Relaxed surfaces of LiSi2N3 (Cc)

Miller indices refer to the conventional cell with roughly a = 9.1 Å, b = 5.3 Å, c = 5.7 Å, beta = 122.5°. A slab's termination, or an adsorbate's site, needn't be the most stable one. Unless it was free, the lattice is the bulk crystal's, which may come from another functional.

A (110) slab (12 Li, 36 N and 24 Si atoms), relaxed in r2SCAN with the first 26 atoms held:
72
Lattice="5.5638 0 0 0.759 9.4011 0 0 0 27.144" pbc="T T F"
Li 5.274 0.945 11.391
Li 2.872 5.646 11.391
N 1.35 4.557 11.908
N 4.512 9.258 11.908
Li 2.492 1.412 12.083
Li 5.654 6.113 12.083
N 0.971 0.527 12.9
Si 4.388 3.573 12.867
N 4.132 5.228 12.9
Si 1.986 8.274 12.867
Si 1.606 3.97 13.455
Si 4.768 8.671 13.455
N 2.941 2.823 13.562
N 6.103 7.524 13.562
N 5.723 3.046 13.892
N 3.321 7.747 13.892
Si 0.367 1.331 14.238
Si 3.529 6.031 14.238
N 4.324 0.606 14.603
N 1.922 5.306 14.603
Si 3.149 1.863 15.025
Si 0.747 6.563 15.025
N 1.542 1.253 15.561
N 4.703 5.954 15.561
Li 5.274 3.893 15.753
Li 2.872 8.593 15.753
Li 2.382 2.345 7.105
N 3.834 5.848 7.624
N 0.731 1.472 7.738
Li 5.423 3.332 7.702
Li 3.268 7.766 7.661
N 3.889 2.399 8.44
N 1.668 7.101 8.525
Si 4.758 0.945 8.592
Si 2.352 5.585 8.593
Si 4.784 5.653 9.045
Si 1.646 0.986 9.137
N 0.673 4.612 9.104
N 3.845 9.349 9.114
N 0.211 0.127 9.752
N 3.374 4.815 9.814
Si 3.483 3.117 9.932
Si 1.095 7.8 9.906
N 5.076 7.049 10.204
N 1.932 2.345 10.295
Si 0.778 3.642 10.618
Si 3.935 8.334 10.608
N 4.74 2.968 11.185
N 2.321 7.702 11.205
N 3.732 2.8 16.291
Li 2.443 4.343 16.336
N 1.355 7.478 16.3
Li 5.641 9.043 16.339
Si 1.234 1.831 17.21
N 0.931 3.474 17.228
Si 4.447 6.528 17.247
N 4.178 8.19 17.332
Si 3.999 2.18 17.819
N 5.356 1.074 17.912
N 2.981 5.798 17.947
Si 1.587 6.884 17.855
N 2.523 1.309 18.279
N 5.739 5.941 18.262
Si 0.389 4.245 18.637
Si 3.496 8.987 18.688
N 1.874 8.267 18.945
N 4.334 3.525 18.982
Si 5.997 9.169 19.026
Si 2.969 4.521 19.051
N 1.622 4.031 19.831
N 4.651 9.053 19.937
Li 2.425 2.187 20.175

A (010) slab (8 Li, 24 N and 16 Si atoms), relaxed in r2SCAN:
48
Lattice="5.5638 0 0 0.759 7.7892 0 0 0 23.154" pbc="T T F"
N 1.522 6.272 7.061
Li 3.204 7.625 7.075
N 5.205 1.82 7.153
N 3.923 4.309 7.452
Si 5.556 5.396 7.513
Si 1.007 2.522 7.672
Li 5.434 0.027 7.845
Si 2.507 5.208 7.977
Si 4.021 2.661 8.069
N 1.08 4.12 8.113
N 2.419 1.729 8.175
N 4.673 6.686 8.174
N 4.494 2.711 9.705
N 2.726 5.707 9.719
Si 4.28 6.54 9.801
Si 2.051 1.319 9.944
Li 0.443 3.892 9.994
N 0.573 0.341 10.068
N 3.362 0.338 10.528
Si 4.805 1.361 10.639
Li 3.241 3.9 10.652
Si 1.541 6.509 10.725
N 5.498 5.72 10.799
N 1.739 2.687 10.853
N 2.118 6.582 12.301
N 5.119 1.826 12.355
Si 1.161 2.614 12.429
Li 2.861 0.005 12.502
Si 5.185 5.255 12.515
N 3.741 4.232 12.626
N 0.953 4.236 13.086
Si 2.43 5.213 13.21
Li 0.823 7.786 13.16
N 2.347 1.813 13.435
Si 3.9 2.646 13.353
N 4.874 6.606 13.449
N 0.7 0.226 15.041
N 4.293 2.791 14.98
N 2.799 5.624 14.979
Si 4.4 6.556 15.085
Si 2.128 1.313 15.177
Li 5.814 3.921 15.309
Si 1.387 6.417 15.482
Si 5.176 1.501 15.641
N 3.544 0.415 15.702
N 5.585 5.714 16.001
N 1.143 2.377 16.093
Li 2.825 3.73 16.079

A (110) slab (6 Li, 18 N and 12 Si atoms), relaxed in r2SCAN with the first 14 atoms held:
36
Lattice="5.2789 0 0 2.5321 4.9543 0 0 0 26.9523" pbc="T T F"
N 2.21 0.602 11.2
Li 4.305 0.172 11.391
N 1.836 3.276 11.908
Li 5.155 2.862 12.083
Si 1.562 0.579 12.867
N 5.251 1.104 12.9
Si 2.474 3.237 13.455
N 4.104 3.904 13.562
N 2.639 1.528 13.892
Si 4.261 0.933 14.238
N 6.707 4.126 14.603
Si 5.053 3.652 15.025
N 4.865 1.943 15.561
Li 1.681 1.514 15.753
Li 4.367 3.206 7.098
N 4.352 1.331 7.697
Li 2.353 1.451 7.785
N 4.923 4.588 8.443
Si 6.62 4.646 8.542
N 1.445 2.678 9.129
Si 5.139 1.899 9.15
N 5.249 0.225 9.728
Si 4.087 4.511 9.935
N 4.046 2.775 10.258
Si 2.374 2.334 10.652
N 4.51 4.625 16.267
Li 2.53 4.193 16.398
N 2.616 2.437 17.232
Si 4.218 1.95 17.257
Si 5.144 4.562 17.85
N 4.225 0.325 17.932
N 5.314 2.872 18.209
Si 1.633 2.288 18.642
N 1.535 0.529 18.921
Si 2.598 4.673 19.094
N 2.271 3.285 19.846

A (10-1) slab (8 Li, 24 N and 16 Si atoms), relaxed in r2SCAN with the first 20 atoms held:
48
Lattice="5.2638 0 0 0 7.8261 0 0 0 25.1352" pbc="T T F"
Si 2.157 0.944 10.576
Si 0.475 4.858 10.576
N 0.599 0.803 11.169
N 2.033 4.716 11.169
Si 4.909 2.124 11.555
Si 2.986 6.037 11.555
N 3.21 1.632 11.824
N 4.686 5.545 11.824
Li 2.215 3.383 12.568
Li 0.417 7.296 12.568
N 0.199 3.001 12.981
N 2.433 6.914 12.981
Si 3.107 0.675 13.345
Si 4.789 4.588 13.345
N 4.665 0.533 13.938
N 3.231 4.446 13.938
Si 0.355 1.854 14.324
Si 2.277 5.768 14.324
N 2.054 1.362 14.592
N 0.578 5.275 14.592
Li 0.472 0.197 6.862
N 0.375 3.58 7.413
N 2.236 7.561 7.424
Si 4.851 4.854 8.039
Si 3.068 0.99 8.081
N 4.695 1.111 8.229
N 3.265 5.087 8.26
Si 2.256 6.356 8.645
Si 0.4 2.473 8.656
N 2.081 1.945 9.118
N 0.586 5.84 9.091
Li 2.995 3.699 9.671
Li 4.896 7.555 9.738
N 5.056 3.263 10.187
N 2.843 7.191 10.177
Li 3.014 3.046 15.368
Li 4.895 6.93 15.464
N 5.115 2.754 15.744
N 2.758 6.662 15.765
Si 2.17 0.455 16.182
Si 0.412 4.382 16.189
Si 4.763 1.424 16.775
Si 3.103 5.345 16.815
N 0.651 0.3 16.881
N 1.952 4.185 16.885
N 3.213 1.266 17.234
N 4.629 5.104 17.254
Li 2.331 2.722 18.056

A (31-1) slab (8 Li, 24 N and 16 Si atoms), relaxed in r2SCAN with the first 24 atoms held:
48
Lattice="5.6648 0 0 -0.6594 7.6308 0 0 0 23.1371" pbc="T T F"
N 5.119 2.858 9.669
Si 4.191 6.698 9.743
N 2.617 7.51 9.71
Si 0.857 1.737 9.796
Li 2.563 4.139 9.853
N 0.979 5.237 10.085
N 0.47 0.12 10.409
Si 1.309 6.78 10.64
Si -0.251 4.286 10.707
Li 3.728 1.636 10.754
N 1.975 2.468 10.803
N 3.984 5.324 10.83
N 0.057 3.721 12.349
N 1.9 6.701 12.307
Si 1.631 2.909 12.382
Si 3.303 5.579 12.435
Li 0.003 0.35 12.492
N 4.084 1.448 12.723
N 2.916 3.963 13.047
Si 2.855 0.498 13.346
Si 4.414 2.992 13.278
Li 0.509 5.478 13.393
N 4.421 6.31 13.442
N 1.424 1.536 13.468
N 0.233 3.686 7.074
N 1.906 6.614 7.137
Li 0.138 0.24 7.158
N 4.208 1.366 7.398
Si 1.646 2.986 7.413
Si 3.153 5.61 7.459
N 3.086 3.891 7.611
Si 4.62 2.894 7.902
Si 2.992 0.415 8.03
Li 0.534 5.438 7.998
N 4.512 6.225 8.146
N 1.563 1.472 8.175
N 4.873 2.824 14.908
Si 0.635 1.81 15.109
Si 4.166 6.562 15.122
N 2.606 7.625 15.08
N 1.162 5.286 15.212
N 0.424 0.137 15.617
Li 2.686 4.238 15.567
Si 1.176 6.854 15.554
Si 0.02 4.155 15.823
Li 3.248 1.97 16.128
N 4.309 5.186 16.11
N 1.321 2.887 16.217

A (111) slab (16 Li, 48 N and 32 Si atoms), relaxed in r2SCAN with the first 36 atoms held:
96
Lattice="7.6593 0 0 0.1272 10.557 0 0 0 25.3451" pbc="T T F"
N 3.446 5.131 10.746
N 3.51 10.41 10.746
N 7.317 3.233 10.94
N 7.38 8.511 10.94
Li 7.099 5.195 11.32
Li 7.163 10.473 11.32
Si 3.134 3.512 11.369
Si 3.197 8.791 11.369
N 1.088 0.948 11.943
N 4.711 2.889 11.881
N 1.151 6.226 11.943
N 4.774 8.168 11.881
Si 0.499 2.584 12.235
Si 0.562 7.862 12.235
Li 4.442 0.798 12.284
Li 4.505 6.076 12.284
N 1.896 3.613 12.673
N 1.959 8.892 12.673
N 6.119 5.111 12.993
N 6.183 10.39 12.993
Si 5.65 3.527 13.265
Si 1.766 5.269 13.289
Si 5.713 8.805 13.265
Si 1.829 10.547 13.289
N 7 2.434 13.567
N 7.064 7.712 13.567
N 3.211 0.535 13.762
N 3.275 5.814 13.762
Li 2.994 2.497 14.141
Li 3.058 7.776 14.141
Si 6.688 0.815 14.191
Si 6.751 6.093 14.191
N 0.605 0.192 14.703
N 0.669 5.471 14.703
N 4.705 3.529 14.764
N 4.769 8.807 14.764
Li 5.328 6.398 6.709
N 6.678 5.098 7.287
N 6.749 10.502 7.286
N 7.021 7.644 7.468
N 2.244 8.62 7.592
Si 6.329 9.039 7.809
Si 6.461 3.648 7.933
N 7.566 2.479 7.99
Si 2.395 10.163 8.041
N 3.602 0.571 8.101
N 3.855 6.131 8.057
Li 3.5 2.504 8.42
Si 7.226 6.265 8.366
Si 2.634 7.221 8.372
Si 7.189 0.927 8.482
N 1.196 6.116 8.994
N 5.173 3.665 9.111
N 1.054 0.234 9.158
N 5.302 8.992 9.196
Si 4.605 5.354 9.34
Si 4.547 0.027 9.393
Li 0.974 3.434 9.364
Li 0.849 8.668 9.351
N 5.906 1.046 9.851
N 6.031 6.277 9.865
N 2.524 2.526 10.162
N 2.662 7.737 10.175
Si 2.029 0.946 10.442
Si 5.876 7.931 10.441
Si 5.8 2.679 10.455
Si 2.056 6.175 10.487
Li 0.255 8.872 14.99
Si 4.245 10.512 15.035
Li 0.298 3.391 15.075
Si 4.141 5.155 15.054
N 5.496 0.935 15.506
N 5.556 6.194 15.515
N 1.842 2.432 15.859
Si 1.488 0.766 16.125
N 1.675 7.8 16.075
Si 5.33 2.591 16.226
Si 1.516 5.9 16.16
Si 5.313 7.811 16.155
N 3.051 10.299 16.339
N 2.974 5.041 16.404
N 6.838 3.175 16.713
N 6.712 8.613 16.709
Si 2.971 8.688 16.715
Si 2.725 3.352 17.047
Si 0.266 7.641 17.118
Li 6.62 10.54 17.125
Li 6.569 4.962 17.239
N 4.133 7.773 17.386
N 0.522 0.753 17.509
Si 0.497 2.462 17.477
N 4.22 2.729 17.476
N 0.457 6.067 17.514
Li 3.512 6.028 18.05
N 1.652 3.311 18.372
Li 3.132 2.189 19.026

A (201) slab (10 Li, 30 N and 20 Si atoms), relaxed in r2SCAN with the first 23 atoms held:
60
Lattice="5.2638 0 0 2.6319 8.8673 0 0 0 26.9974" pbc="T T F"
N 4.665 8.253 11.212
N 5.463 3.286 11.414
Si 3.107 8.758 11.552
N 7.318 7.349 11.759
Li 2.215 3.54 11.917
Si 5.618 7.429 12.315
N 3.231 1.885 12.434
N 5.064 5.786 12.636
Si 4.789 2.39 12.774
N 0.578 0.981 12.981
Li 3.049 6.039 13.139
Si 2.277 1.061 13.537
N 2.033 4.384 13.656
N 5.463 8.285 13.858
Si 5.739 4.89 13.996
N 4.686 3.48 14.203
Li 7.479 8.539 14.361
Si 2.986 3.56 14.758
N 3.231 6.883 14.878
N 2.433 1.917 15.08
Si 4.789 7.389 15.218
N 5.842 5.98 15.425
Li 5.681 2.171 15.583
Li 4.507 1.874 7.195
N 0.647 0.699 7.482
N 3.367 0.142 8.127
Si 2.056 1.052 8.193
Li 5.618 4.884 8.256
Si 7.595 8.708 8.623
N 4.586 3.224 8.675
N 2.82 7.147 8.979
N 1.965 2.444 9.292
Si 3.105 3.747 9.255
Li 4.798 7.36 9.397
Si 5.545 2.447 9.882
N 5.88 5.685 9.95
N 5.129 0.806 10.181
Si 2.164 6.305 10.267
N 3.218 4.848 10.595
Li 3.134 0.946 10.733
Si 4.933 4.943 11.123
N 4.715 0.508 16.045
Si 2.262 6.08 15.975
N 2.845 4.428 16.299
Si 3.156 0.991 16.443
N 4.728 8.457 16.637
Li 4.848 4.777 16.72
Si 3.03 8.64 17.26
N 5.789 3.233 17.545
N 2.439 6.937 17.515
Si 2.222 3.441 17.666
N 3.211 2.072 17.797
Li 5.775 7.53 18.318
Si 3.15 5.846 18.615
N 5.398 0.51 18.724
Si 4.808 2.071 18.652
N 4.785 5.779 18.699
N 2.115 4.597 19.015
Si 5.626 4.329 19.092
N 4.893 3.13 19.982

A (30-1) slab (14 Li, 42 N and 28 Si atoms), relaxed in r2SCAN with the first 36 atoms held:
84
Lattice="5.2638 0 0 0 14.2114 0 0 0 23.677" pbc="T T F"
N 2.054 4.447 10.08
N 0.578 11.553 10.08
Si 2.157 2.661 10.287
Si 0.355 4.965 10.295
N 0.199 6.729 10.347
Si 0.475 9.767 10.287
Si 2.277 12.07 10.295
N 2.433 13.835 10.347
Li 0.417 0.185 10.386
Li 2.215 7.291 10.386
N 0.599 2.111 10.548
N 2.033 9.217 10.548
N 3.21 2.12 11.604
N 4.686 9.226 11.604
Si 3.107 0.334 11.812
Si 4.909 2.638 11.819
Si 4.789 7.44 11.812
Si 2.986 9.744 11.819
N 5.064 4.402 11.872
Li 3.049 4.964 11.91
N 2.831 11.508 11.872
Li 4.847 12.07 11.91
N 3.231 6.89 12.073
N 4.665 13.995 12.073
N 0.578 6.899 13.129
N 2.054 14.005 13.129
Si 0.355 0.311 13.344
Si 0.475 5.113 13.336
Si 2.277 7.417 13.344
Si 2.157 12.219 13.336
N 0.199 2.075 13.396
Li 2.215 2.637 13.435
N 2.433 9.181 13.396
Li 0.417 9.743 13.435
N 2.033 4.563 13.597
N 0.599 11.669 13.597
N 0.522 1.987 7.114
N 2.11 9.092 7.114
Li 0.399 4.848 7.223
Li 2.233 11.954 7.223
N 2.352 4.259 7.289
N 0.28 11.365 7.289
Si 0.625 0.386 7.536
Si 1.979 2.694 7.517
N 0.557 6.749 7.455
Si 2.007 7.492 7.536
Si 0.653 9.799 7.517
N 2.075 13.854 7.455
N 3.197 6.75 8.497
N 4.699 13.856 8.497
Si 3.083 4.935 8.688
Si 4.813 12.04 8.688
Si 3.006 0.148 8.758
N 2.852 1.925 8.813
Si 4.889 7.253 8.758
N 5.044 9.03 8.813
Li 4.778 2.579 8.855
Li 3.118 9.684 8.855
N 4.667 4.48 8.989
N 3.229 11.586 8.989
N 4.636 4.574 14.609
N 3.259 11.68 14.609
Si 4.748 2.827 14.836
Si 3.148 9.933 14.836
Si 2.943 5.069 14.95
Si 4.953 12.175 14.95
N 2.785 6.851 14.965
N 5.111 13.957 14.965
N 3.226 2.152 15.072
N 4.67 9.258 15.072
Li 3.165 0.22 15.318
Li 4.73 7.325 15.318
N 0.554 2.263 16.098
Si 2.166 2.857 16.124
N 2.078 9.368 16.098
Si 0.466 9.963 16.124
Si 0.75 0.542 16.23
Si 1.882 7.648 16.23
N 2.395 4.452 16.457
N 0.237 11.558 16.457
N 2.075 0.065 16.978
N 0.556 7.171 16.978
Li 0.783 5.312 17.21
Li 1.849 12.418 17.21
